Computed properties of CuAl2Se3Cl (Cm)

This crystal was derived from CuAl2Se3I (Cm; itself a constructed crystal) by replacing I by Cl.

Method
We optimised the atoms and lattice with plane-wave r2SCAN in our DFT code, keeping the symmetry. We then ran the hybrid HSE06 (VASP) on the result. For comparison we relaxed it with PBEsol (our DFT code) and the machine-learned potential SevenNet-0.

Computing times, on virtual CPUs of a shared AMD EPYC server
Method | k-points | One run
r2SCAN (our DFT code) | 7×7×4 | 96 s on 1 CPU
PBEsol (our DFT code) | 7×7×4 | 59 s on 1 CPU
TPSS (VASP) | 7×7×4 | not given
B3PW91 (VASP) | 4×4×2 | not given
HSE06 (VASP) | 4×4×2 | not given
SevenNet-0 | n/a | under 1 s on 1 CPU
One run is the wall time to compute the 7-atom cell from scratch, at fixed geometry with those k-points, plus any analysis of its bands, orbitals and charges, which differs between methods.

Structure
The crystal is monoclinic (Cm). Its primitive cell in fractional coordinates:
a, b, c = 6.672, 6.672, 6.897 Å; α, β, γ = 97.8°, 97.8°, 33.64°
Al 0.7419 0.7419 0.2449
Al 0.4924 0.4924 0.5033
Cu 0.9939 0.9939 0.9996
Se 0.5533 0.5533 0.1881
Se 0.2995 0.2995 0.4449
Se 0.052 0.052 0.6882
Cl 0.801 0.801 0.9676

Cu has 1 Cl at 2.44 and 3 Se at 2.37 to 2.39 Å.

Properties
Property | Method and value
Band gap (eV) | r2SCAN gives 1.70, HSE06 gives 2.52, PBEsol gives 1.19
Formation energy (eV/atom) | r2SCAN gives −0.985, PBEsol gives −0.803, SevenNet-0 gives −0.874
Volume per atom (Å³) | r2SCAN gives 24.05, PBEsol gives 23.51, SevenNet-0 gives 24.73
Mean static permittivity | r2SCAN gives 7.1
Bulk modulus (GPa) | PBEsol gives 34, SevenNet-0 gives 32
Harmonic-mean electron mass (m_e) | r2SCAN gives 0.229, PBEsol gives 0.195
Mean electronic permittivity | r2SCAN gives 5.14

In r2SCAN the gap is nearly direct; the valence edge is mainly Cu d and Se p; the conduction edge is mainly Al s and Se s. rMGGAC in the program VASP has no result, as it failed a test of convergence.

Stability
At 0 K, r2SCAN finds no imaginary vibration at the zone centre.